Relaxed structures: P4/nmm Bi2OS2(001) on P63/mmc MoSe2(0001)

3 cells of Bi2OS2(001) on 5 of MoSe2(0001), with [110] along [1-100]; the film is strained by +2.6% and −1.3% in the plane and −0.3% along its normal. The learned potential PET-MAD placed the film on the substrate, for up to three pairs of terminations. DFT then relaxed up to 6 Å on each side of the interface, with the rest of the substrate held and the rest of the film rigid, and the same atoms of each slab alone.

The interface (24 Bi, 20 Mo, 12 O, 24 S and 40 Se atoms), relaxed in r2SCAN+rVV10:
120
Lattice="0 5.733 0 -8.2749 -2.8665 0 0 0 64.8" pbc="T T F"
Se -6.615 -1.911 6.869
Se -8.27 0.955 6.869
Se -4.96 0.955 6.869
Se -1.65 0.955 6.869
Se -3.305 3.822 6.869
Mo -8.272 -0.956 8.523
Mo -4.962 -0.956 8.523
Mo -6.617 1.91 8.523
Mo -3.307 1.91 8.523
Mo -1.652 4.777 8.523
Se -6.617 -1.912 10.172
Se -8.273 0.954 10.172
Se -4.963 0.954 10.172
Se -1.653 0.954 10.172
Se -3.308 3.821 10.172
Se -4.965 -0.956 13.457
Se -6.62 1.911 13.457
Se -3.31 1.911 13.457
Se 0 1.911 13.457
Se -1.655 4.777 13.457
Mo -6.62 -1.911 15.117
Mo -4.965 0.956 15.117
Mo -1.655 0.956 15.117
Mo -3.31 3.822 15.117
Mo 0 3.822 15.117
Se -4.965 -0.956 16.776
Se -6.62 1.911 16.776
Se -3.31 1.911 16.776
Se 0 1.911 16.776
Se -1.655 4.777 16.776
Se -6.62 -1.911 20.02
Se -4.965 0.956 20.02
Se -1.655 0.956 20.02
Se -3.31 3.822 20.02
Se 0 3.822 20.02
Mo -4.965 -0.956 21.679
Mo -6.62 1.911 21.679
Mo -3.31 1.911 21.679
Mo 0 1.911 21.679
Mo -1.655 4.777 21.679
Se -6.62 -1.911 23.339
Se -4.965 0.956 23.339
Se -1.655 0.956 23.339
Se -3.31 3.822 23.339
Se 0 3.822 23.339
Se -8.267 -0.973 26.6
Se -4.955 -0.967 26.6
Se -6.611 1.899 26.599
Se -3.297 1.898 26.599
Se -1.643 4.759 26.601
Mo -6.612 -1.923 28.257
Mo -8.263 0.937 28.259
Mo -4.954 0.948 28.254
Mo -1.646 0.936 28.259
Mo -3.299 3.808 28.258
Se -8.27 -0.978 29.916
Se -4.955 -0.96 29.909
Se -6.61 1.9 29.914
Se -3.298 1.897 29.916
Se -1.64 4.754 29.916
S -7.588 0.399 33.274
S -2.073 0.405 33.274
S -4.83 3.24 33.271
Bi -4.837 0.199 33.547
Bi -7.593 3.067 33.545
Bi -2.079 3.066 33.547
S -7.591 -2.595 36.029
S -4.833 0.265 36.029
S -2.075 3.139 36.031
Bi -7.592 0.276 37.357
Bi -2.075 0.276 37.357
Bi -4.834 3.142 37.357
O -6.213 -1.161 38.603
O -3.455 -1.16 38.602
O -6.213 1.707 38.602
O -3.455 1.706 38.603
O -0.696 1.707 38.602
O -0.697 4.572 38.603
Bi -7.585 -2.588 39.849
Bi -4.826 0.278 39.849
Bi -2.068 3.145 39.849
S -7.591 0.271 41.198
S -2.075 0.271 41.198
S -4.833 3.137 41.198
Bi -7.592 0.269 43.701
Bi -2.075 0.269 43.701
Bi -4.834 3.136 43.701
S -7.592 -2.589 44.053
S -4.833 0.277 44.053
S -2.075 3.144 44.053
S -7.591 0.28 47.039
S -2.075 0.28 47.039
S -4.833 3.147 47.039
Bi -7.591 -2.6 47.391
Bi -4.833 0.266 47.391
Bi -2.075 3.133 47.391
S -7.591 -2.595 49.895
S -4.833 0.271 49.895
S -2.075 3.138 49.895
Bi -7.592 0.276 51.241
Bi -2.075 0.276 51.241
Bi -4.834 3.142 51.241
O -6.213 -1.161 52.486
O -3.455 -1.16 52.486
O -6.213 1.707 52.486
O -3.455 1.706 52.486
O -0.696 1.707 52.486
O -0.697 4.572 52.486
Bi -7.585 -2.588 53.733
Bi -4.826 0.278 53.733
Bi -2.068 3.145 53.733
S -7.592 0.271 55.064
S -2.076 0.271 55.064
S -4.834 3.138 55.064
Bi -7.599 0.223 57.55
Bi -2.082 0.223 57.55
Bi -4.84 3.089 57.55
S -7.585 -2.443 57.906
S -4.826 0.423 57.906
S -2.068 3.29 57.906

The strained slab of P4/nmm Bi2OS2(001) alone (24 Bi, 12 O and 24 S atoms), relaxed in r2SCAN+rVV10:
60
Lattice="0 5.733 0 -8.2749 -2.8665 0 0 0 38.4" pbc="T T F"
S -7.584 0.414 6.849
S -2.067 0.413 6.847
S -4.825 3.281 6.846
Bi -4.836 0.211 7.191
Bi -7.595 3.078 7.19
Bi -2.08 3.077 7.191
S -7.588 -2.608 9.676
S -4.833 0.26 9.677
S -2.072 3.122 9.679
Bi -7.591 0.262 11.005
Bi -2.075 0.262 11.005
Bi -4.833 3.129 11.005
O -6.212 -1.175 12.25
O -3.454 -1.173 12.25
O -6.212 1.693 12.25
O -3.454 1.692 12.25
O -0.695 1.693 12.25
O -0.696 4.558 12.25
Bi -7.583 -2.602 13.497
Bi -4.825 0.265 13.497
Bi -2.067 3.131 13.497
S -7.59 0.257 14.845
S -2.074 0.257 14.845
S -4.832 3.124 14.845
Bi -7.591 0.256 17.349
Bi -2.074 0.256 17.349
Bi -4.833 3.122 17.349
S -7.591 -2.603 17.701
S -4.832 0.264 17.701
S -2.074 3.13 17.701
S -7.59 0.267 20.686
S -2.074 0.267 20.686
S -4.832 3.133 20.686
Bi -7.59 -2.614 21.039
Bi -4.832 0.253 21.039
Bi -2.074 3.119 21.039
S -7.59 -2.609 23.543
S -4.832 0.258 23.543
S -2.074 3.124 23.543
Bi -7.591 0.262 24.889
Bi -2.075 0.262 24.889
Bi -4.833 3.129 24.889
O -6.212 -1.175 26.134
O -3.454 -1.173 26.134
O -6.212 1.693 26.134
O -3.454 1.692 26.134
O -0.695 1.693 26.134
O -0.696 4.558 26.134
Bi -7.583 -2.602 27.381
Bi -4.825 0.265 27.381
Bi -2.067 3.131 27.381
S -7.591 0.258 28.712
S -2.075 0.257 28.712
S -4.833 3.124 28.712
Bi -7.598 0.209 31.198
Bi -2.081 0.209 31.198
Bi -4.84 3.076 31.198
S -7.583 -2.457 31.554
S -4.825 0.41 31.554
S -2.067 3.276 31.554
